Relaxed structures from a DFT study of interstitial vanadium (V, which isn't a vacancy) in Si (Fd-3m)

They can include metastable forms and reference structures, such as a clean host or a free molecule. Learned potentials proposed many of the starting structures, and made any amorphous part.

A periodic cell (Si512V, charge +1, net moment 4 μB), relaxed in r2SCAN:
513
Lattice="21.777 0 0 0 0 21.777 0 -21.777 0" pbc="T T T"
Si 2.721 -19.058 0
Si 8.172 -19.061 0.001
Si 13.611 -19.055 -0.001
Si 5.462 -16.35 0.007
Si 10.889 -16.334 0
Si 16.331 -16.332 -0.002
Si 8.171 -13.611 -0.001
Si 13.609 -13.611 -0.001
Si 10.89 -10.888 -0.001
Si 16.328 -10.888 0
Si 8.168 -8.166 -0.002
Si 13.609 -8.165 0
Si 19.036 -8.148 0.007
Si 0 -5.441 0
Si 10.888 -5.443 -0.001
Si 16.327 -5.438 0.001
Si 2.723 -2.721 -0.001
Si 8.166 -2.721 -0.001
Si 13.609 -2.721 0
Si 19.054 -2.721 0
Si -0.001 -0.001 -0.001
Si 5.445 0 0
Si 10.89 -0.001 0
Si 16.332 0 -0.001
Si 1.361 -20.419 1.361
Si 6.806 -20.417 1.361
Si 12.249 -20.416 1.361
Si 17.693 -20.417 1.361
Si 4.083 -17.698 1.361
Si 9.528 -17.694 1.361
Si 14.971 -17.694 1.361
Si 20.416 -17.698 1.361
Si 1.361 -15 1.36
Si 6.808 -14.969 1.36
Si 12.249 -14.972 1.361
Si 17.69 -14.969 1.361
V 1.361 -12.25 1.361
Si 4.099 -12.25 1.361
Si 9.53 -12.249 1.361
Si 14.968 -12.249 1.361
Si 20.399 -12.25 1.361
Si 1.361 -9.498 1.361
Si 6.808 -9.53 1.361
Si 12.249 -9.527 1.361
Si 17.69 -9.53 1.361
Si 4.083 -6.8 1.361
Si 9.528 -6.805 1.361
Si 14.971 -6.805 1.361
Si 20.416 -6.801 1.361
Si 1.361 -4.08 1.361
Si 6.806 -4.082 1.361
Si 12.249 -4.083 1.361
Si 17.693 -4.082 1.361
Si 4.083 -1.361 1.361
Si 9.527 -1.361 1.361
Si 14.971 -1.361 1.361
Si 20.415 -1.361 1.361
Si 0 -19.058 2.721
Si 5.446 -19.056 2.724
Si 10.888 -19.055 2.722
Si 16.327 -19.061 2.721
Si 19.036 -16.35 2.714
Si 2.735 -16.332 2.735
Si 8.167 -16.332 2.723
Si 13.609 -16.334 2.722
Si 5.446 -13.613 2.73
Si 10.89 -13.611 2.722
Si 16.328 -13.611 2.722
Si 8.171 -10.888 2.722
Si 13.609 -10.888 2.723
Si 19.053 -10.885 2.73
Si 10.889 -8.165 2.722
Si 16.331 -8.166 2.724
Si 21.764 -8.167 2.735
Si 5.462 -8.148 2.714
Si 2.721 -5.441 2.721
Si 8.172 -5.438 2.721
Si 13.611 -5.444 2.722
Si 19.053 -5.442 2.724
Si -0.001 -2.721 2.722
Si 5.445 -2.721 2.722
Si 10.89 -2.721 2.722
Si 16.332 -2.721 2.723
Si 2.723 -0.001 2.723
Si 8.167 0 2.723
Si 13.609 -0.001 2.722
Si 19.054 0 2.722
Si 21.711 -13.68 2.788
Si 2.788 -10.819 2.787
Si 4.083 -20.418 4.084
Si 9.527 -20.416 4.083
Si 14.968 -20.419 4.084
Si 20.415 -20.418 4.084
Si 1.36 -17.698 4.083
Si 6.807 -17.695 4.083
Si 12.249 -17.695 4.084
Si 17.683 -17.705 4.088
Si 4.092 -14.972 4.092
Si 9.529 -14.972 4.084
Si 14.969 -14.973 4.084
Si 20.366 -15.024 4.133
Si 17.686 -12.251 4.084
Si 1.361 -12.25 4.099
Si 6.812 -12.248 4.084
Si 12.249 -12.249 4.084
Si 4.132 -9.475 4.133
Si 9.529 -9.526 4.084
Si 14.969 -9.527 4.084
Si 20.407 -9.527 4.092
Si 1.361 -6.801 4.083
Si 6.815 -6.793 4.087
Si 12.249 -6.804 4.084
Si 17.691 -6.804 4.083
Si 4.083 -4.081 4.084
Si 9.53 -4.08 4.084
Si 14.971 -4.082 4.083
Si 20.415 -4.081 4.084
Si 1.361 -1.361 4.084
Si 6.806 -1.361 4.084
Si 12.249 -1.361 4.084
Si 17.693 -1.361 4.084
Si 2.724 -19.056 5.446
Si 8.167 -19.056 5.445
Si 13.609 -19.056 5.445
Si 19.053 -19.06 5.446
Si 5.45 -16.337 5.45
Si 10.889 -16.333 5.445
Si 16.328 -16.335 5.445
Si 2.73 -13.613 5.446
Si 8.169 -13.612 5.446
Si 13.609 -13.611 5.445
Si 10.889 -10.888 5.445
Si 16.329 -10.887 5.446
Si 21.768 -10.885 5.446
Si 8.17 -8.164 5.445
Si 13.61 -8.165 5.445
Si 19.049 -8.162 5.45
Si 5.445 -5.439 5.446
Si 10.889 -5.443 5.445
Si 16.331 -5.443 5.445
Si 21.774 -5.442 5.446
Si 2.722 -2.721 5.445
Si 8.167 -2.721 5.445
Si 13.61 -2.722 5.444
Si 19.054 -2.721 5.445
Si 0 0 5.445
Si 5.445 -0.001 5.445
Si 10.888 0 5.444
Si 16.331 -0.001 5.445
Si 0.007 -16.35 5.463
Si 19.038 -13.602 5.461
Si 5.46 -10.897 5.46
Si 2.714 -8.148 5.463
Si 1.36 -20.417 6.806
Si 6.805 -20.416 6.806
Si 12.249 -20.417 6.806
Si 17.691 -20.419 6.807
Si 4.083 -17.695 6.807
Si 9.528 -17.694 6.806
Si 14.969 -17.696 6.807
Si 20.411 -17.705 6.815
Si 1.36 -14.969 6.809
Si 6.808 -14.971 6.808
Si 12.249 -14.972 6.806
Si 17.685 -14.978 6.814
Si 14.969 -12.25 6.806
Si 20.415 -12.251 6.813
Si 4.084 -12.248 6.813
Si 9.529 -12.249 6.806
Si 1.361 -9.53 6.808
Si 6.813 -9.521 6.813
Si 12.249 -9.527 6.806
Si 17.691 -9.527 6.808
Si 4.087 -6.793 6.815
Si 9.529 -6.803 6.807
Si 14.971 -6.805 6.806
Si 20.415 -6.804 6.807
Si 1.361 -4.082 6.806
Si 6.807 -4.08 6.807
Si 12.25 -4.082 6.806
Si 17.693 -4.083 6.806
Si 4.083 -1.361 6.806
Si 9.528 -1.36 6.806
Si 14.971 -1.362 6.806
Si 20.415 -1.361 6.806
Si 0.001 -19.061 8.172
Si 5.445 -19.056 8.168
Si 10.888 -19.055 8.167
Si 16.332 -19.056 8.167
Si 2.724 -16.332 8.168
Si 8.168 -16.334 8.168
Si 13.609 -16.333 8.167
Si 19.054 -16.335 8.17
Si 0 -13.611 8.171
Si 5.446 -13.612 8.169
Si 10.889 -13.611 8.167
Si 16.328 -13.61 8.17
Si 2.722 -10.888 8.171
Si 8.17 -10.889 8.17
Si 13.61 -10.888 8.167
Si 19.052 -10.887 8.169
Si -0.002 -8.166 8.167
Si 5.445 -8.164 8.17
Si 10.889 -8.165 8.167
Si 16.331 -8.165 8.168
Si 2.721 -5.438 8.172
Si 8.167 -5.443 8.167
Si 13.61 -5.443 8.167
Si 19.054 -5.443 8.167
Si -0.001 -2.721 8.167
Si 5.445 -2.721 8.167
Si 10.888 -2.721 8.167
Si 16.332 -2.722 8.167
Si 2.723 0 8.167
Si 8.167 0 8.167
Si 13.61 0 8.167
Si 19.054 -0.001 8.167
Si 4.083 -20.417 9.528
Si 9.527 -20.416 9.528
Si 14.971 -20.417 9.528
Si 20.414 -20.419 9.531
Si 1.36 -17.694 9.528
Si 6.806 -17.694 9.528
Si 12.249 -17.694 9.528
Si 17.692 -17.696 9.53
Si 4.084 -14.972 9.529
Si 9.528 -14.972 9.528
Si 14.969 -14.973 9.53
Si 20.415 -14.973 9.53
Si 17.692 -12.25 9.529
Si 1.361 -12.249 9.531
Si 6.806 -12.249 9.529
Si 12.249 -12.249 9.528
Si 4.084 -9.526 9.53
Si 9.529 -9.526 9.53
Si 14.97 -9.527 9.528
Si 20.415 -9.527 9.529
Si 1.361 -6.805 9.528
Si 6.807 -6.803 9.53
Si 12.25 -6.804 9.528
Si 17.693 -6.805 9.528
Si 4.084 -4.08 9.531
Si 9.528 -4.082 9.528
Si 14.971 -4.083 9.528
Si 20.415 -4.082 9.528
Si 1.361 -1.361 9.528
Si 6.806 -1.36 9.528
Si 12.249 -1.361 9.528
Si 17.693 -1.362 9.528
Si 2.722 -19.055 10.888
Si 8.167 -19.055 10.888
Si 13.61 -19.055 10.889
Si 19.054 -19.056 10.89
Si 0 -16.334 10.89
Si 5.445 -16.333 10.889
Si 10.889 -16.333 10.889
Si 16.331 -16.333 10.889
Si 2.722 -13.611 10.89
Si 8.167 -13.611 10.889
Si 13.609 -13.61 10.889
Si 19.054 -13.611 10.889
Si -0.001 -10.888 10.89
Si 5.445 -10.888 10.889
Si 10.889 -10.888 10.889
Si 16.332 -10.888 10.889
Si 2.722 -8.165 10.889
Si 8.167 -8.165 10.889
Si 13.61 -8.166 10.889
Si 19.054 -8.165 10.889
Si -0.001 -5.444 10.888
Si 5.445 -5.443 10.889
Si 10.889 -5.443 10.889
Si 16.332 -5.443 10.888
Si 2.722 -2.721 10.89
Si 8.167 -2.721 10.889
Si 13.61 -2.722 10.888
Si 19.054 -2.722 10.888
Si 0 -0.001 10.89
Si 5.444 0 10.889
Si 10.888 0 10.888
Si 16.332 0 10.889
Si 1.361 -20.416 12.25
Si 6.806 -20.416 12.249
Si 12.249 -20.416 12.249
Si 17.693 -20.417 12.25
Si 4.083 -17.695 12.249
Si 9.528 -17.694 12.249
Si 14.971 -17.694 12.25
Si 20.415 -17.695 12.25
Si 1.361 -14.972 12.249
Si 6.806 -14.972 12.249
Si 12.249 -14.972 12.249
Si 17.693 -14.972 12.25
Si 4.083 -12.249 12.249
Si 9.528 -12.249 12.249
Si 14.971 -12.249 12.25
Si 20.415 -12.249 12.249
Si 1.361 -9.527 12.249
Si 6.806 -9.527 12.249
Si 12.249 -9.527 12.249
Si 17.693 -9.527 12.249
Si 4.083 -6.804 12.25
Si 9.528 -6.804 12.25
Si 14.971 -6.804 12.249
Si 20.415 -6.804 12.249
Si 1.361 -4.083 12.249
Si 6.806 -4.082 12.25
Si 12.249 -4.083 12.249
Si 17.693 -4.082 12.249
Si 4.083 -1.361 12.249
Si 9.527 -1.361 12.249
Si 14.971 -1.361 12.249
Si 20.415 -1.361 12.249
Si -0.001 -19.055 13.611
Si 5.445 -19.056 13.609
Si 10.888 -19.055 13.61
Si 16.332 -19.055 13.61
Si 2.722 -16.334 13.609
Si 8.167 -16.333 13.609
Si 13.61 -16.333 13.61
Si 19.054 -16.334 13.61
Si -0.001 -13.611 13.609
Si 5.445 -13.61 13.609
Si 10.889 -13.61 13.609
Si 16.331 -13.611 13.61
Si 2.723 -10.888 13.609
Si 8.167 -10.888 13.61
Si 13.609 -10.888 13.61
Si 19.054 -10.888 13.61
Si 0 -8.165 13.609
Si 5.445 -8.165 13.61
Si 10.889 -8.165 13.61
Si 16.332 -8.165 13.609
Si 2.723 -5.443 13.61
Si 8.167 -5.443 13.61
Si 13.61 -5.443 13.61
Si 19.054 -5.443 13.609
Si 0 -2.721 13.609
Si 5.444 -2.722 13.61
Si 10.888 -2.722 13.61
Si 16.332 -2.721 13.61
Si 2.722 -0.001 13.609
Si 8.166 0 13.61
Si 13.61 0 13.61
Si 19.054 0 13.61
Si 4.084 -20.419 14.968
Si 9.528 -20.416 14.971
Si 14.971 -20.416 14.971
Si 20.415 -20.416 14.971
Si 1.361 -17.694 14.971
Si 6.807 -17.696 14.969
Si 12.25 -17.694 14.971
Si 17.693 -17.694 14.971
Si 4.084 -14.973 14.969
Si 9.529 -14.973 14.969
Si 14.97 -14.972 14.971
Si 20.415 -14.972 14.97
Si 1.361 -12.249 14.968
Si 6.806 -12.25 14.97
Si 12.249 -12.249 14.971
Si 17.692 -12.249 14.97
Si 4.084 -9.527 14.969
Si 9.528 -9.527 14.971
Si 14.969 -9.526 14.969
Si 20.415 -9.526 14.969
Si 1.36 -6.805 14.971
Si 6.806 -6.804 14.971
Si 12.249 -6.804 14.971
Si 17.692 -6.803 14.969
Si 4.083 -4.082 14.971
Si 9.527 -4.083 14.971
Si 14.971 -4.082 14.971
Si 20.414 -4.08 14.968
Si 1.361 -1.361 14.971
Si 6.806 -1.362 14.971
Si 12.249 -1.361 14.971
Si 17.693 -1.36 14.971
Si 2.721 -19.061 16.327
Si 8.167 -19.055 16.332
Si 13.61 -19.055 16.332
Si 19.054 -19.056 16.331
Si -0.002 -16.332 16.331
Si 5.445 -16.335 16.329
Si 10.889 -16.333 16.332
Si 16.331 -16.334 16.331
Si 2.722 -13.611 16.328
Si 8.17 -13.61 16.328
Si 13.61 -13.611 16.332
Si 19.052 -13.612 16.329
Si 0 -10.888 16.328
Si 5.447 -10.886 16.329
Si 10.889 -10.888 16.331
Si 16.328 -10.889 16.328
Si 2.724 -8.166 16.331
Si 8.168 -8.165 16.33
Si 13.609 -8.165 16.332
Si 19.054 -8.164 16.329
Si 0.001 -5.438 16.327
Si 5.445 -5.443 16.331
Si 10.888 -5.443 16.332
Si 16.332 -5.443 16.332
Si 2.723 -2.721 16.332
Si 8.167 -2.722 16.332
Si 13.61 -2.721 16.332
Si 19.054 -2.721 16.331
Si -0.001 0 16.332
Si 5.445 -0.001 16.331
Si 10.888 0 16.332
Si 16.332 0 16.332
Si 1.361 -20.417 17.693
Si 6.807 -20.418 17.692
Si 12.25 -20.416 17.693
Si 17.693 -20.416 17.693
Si 4.087 -17.705 17.684
Si 9.529 -17.696 17.692
Si 14.971 -17.694 17.693
Si 20.415 -17.695 17.692
Si 1.361 -14.969 17.691
Si 6.813 -14.977 17.685
Si 12.249 -14.972 17.693
Si 17.691 -14.971 17.691
Si 4.084 -12.251 17.686
Si 9.529 -12.25 17.692
Si 14.97 -12.249 17.692
Si 20.415 -12.248 17.686
Si 1.36 -9.529 17.69
Si 6.808 -9.527 17.691
Si 12.249 -9.527 17.693
Si 17.685 -9.521 17.686
Si 4.083 -6.804 17.691
Si 9.528 -6.804 17.693
Si 14.969 -6.803 17.692
Si 20.411 -6.793 17.684
Si 1.36 -4.082 17.693
Si 6.805 -4.083 17.693
Si 12.249 -4.082 17.693
Si 17.691 -4.08 17.692
Si 4.083 -1.361 17.693
Si 9.528 -1.362 17.693
Si 14.971 -1.36 17.693
Si 20.415 -1.361 17.693
Si 2.714 -16.35 19.036
Si 19.049 -16.337 19.049
Si 5.461 -13.602 19.038
Si 19.038 -10.897 19.038
Si 5.45 -8.162 19.048
Si 0.007 -8.148 19.036
Si 5.446 -19.06 19.053
Si 10.889 -19.056 19.054
Si 16.331 -19.056 19.054
Si 21.774 -19.056 19.053
Si 8.17 -16.335 19.054
Si 13.61 -16.334 19.054
Si 10.889 -13.611 19.054
Si 16.329 -13.612 19.052
Si 21.768 -13.613 19.053
Si 2.73 -10.885 19.052
Si 8.169 -10.886 19.052
Si 13.609 -10.888 19.054
Si 10.889 -8.165 19.054
Si 16.329 -8.164 19.054
Si 2.724 -5.442 19.053
Si 8.168 -5.443 19.053
Si 13.609 -5.443 19.054
Si 19.053 -5.439 19.053
Si 0 -2.721 19.054
Si 5.445 -2.721 19.054
Si 10.889 -2.722 19.054
Si 16.331 -2.721 19.054
Si 2.722 0 19.054
Si 8.167 -0.001 19.054
Si 13.61 0 19.054
Si 19.054 -0.001 19.054
Si 4.083 -20.417 20.415
Si 9.53 -20.419 20.415
Si 14.971 -20.417 20.416
Si 20.415 -20.418 20.415
Si 1.361 -17.698 20.416
Si 6.815 -17.705 20.411
Si 12.25 -17.695 20.415
Si 17.691 -17.695 20.415
Si 4.133 -15.024 20.366
Si 9.53 -14.973 20.415
Si 14.969 -14.972 20.415
Si 20.407 -14.972 20.407
Si 6.813 -12.251 20.415
Si 1.361 -12.25 20.399
Si 12.249 -12.249 20.415
Si 17.686 -12.248 20.415
Si 4.092 -9.527 20.407
Si 9.529 -9.527 20.415
Si 14.969 -9.526 20.415
Si 20.366 -9.475 20.366
Si 1.361 -6.801 20.416
Si 6.807 -6.804 20.415
Si 12.249 -6.804 20.415
Si 17.683 -6.793 20.412
Si 4.083 -4.081 20.415
Si 9.527 -4.082 20.416
Si 14.968 -4.08 20.415
Si 20.415 -4.081 20.415
Si 1.361 -1.361 20.415
Si 6.806 -1.361 20.415
Si 12.249 -1.361 20.415
Si 17.693 -1.361 20.415
Si 2.788 -13.681 21.71
Si 21.712 -10.819 21.71
Si 19.053 -19.056 21.774
Si 21.764 -16.332 21.764
Si 19.052 -13.613 21.768
Si 5.446 -10.885 21.768
Si 2.735 -8.167 21.764
Si 5.446 -5.442 21.774
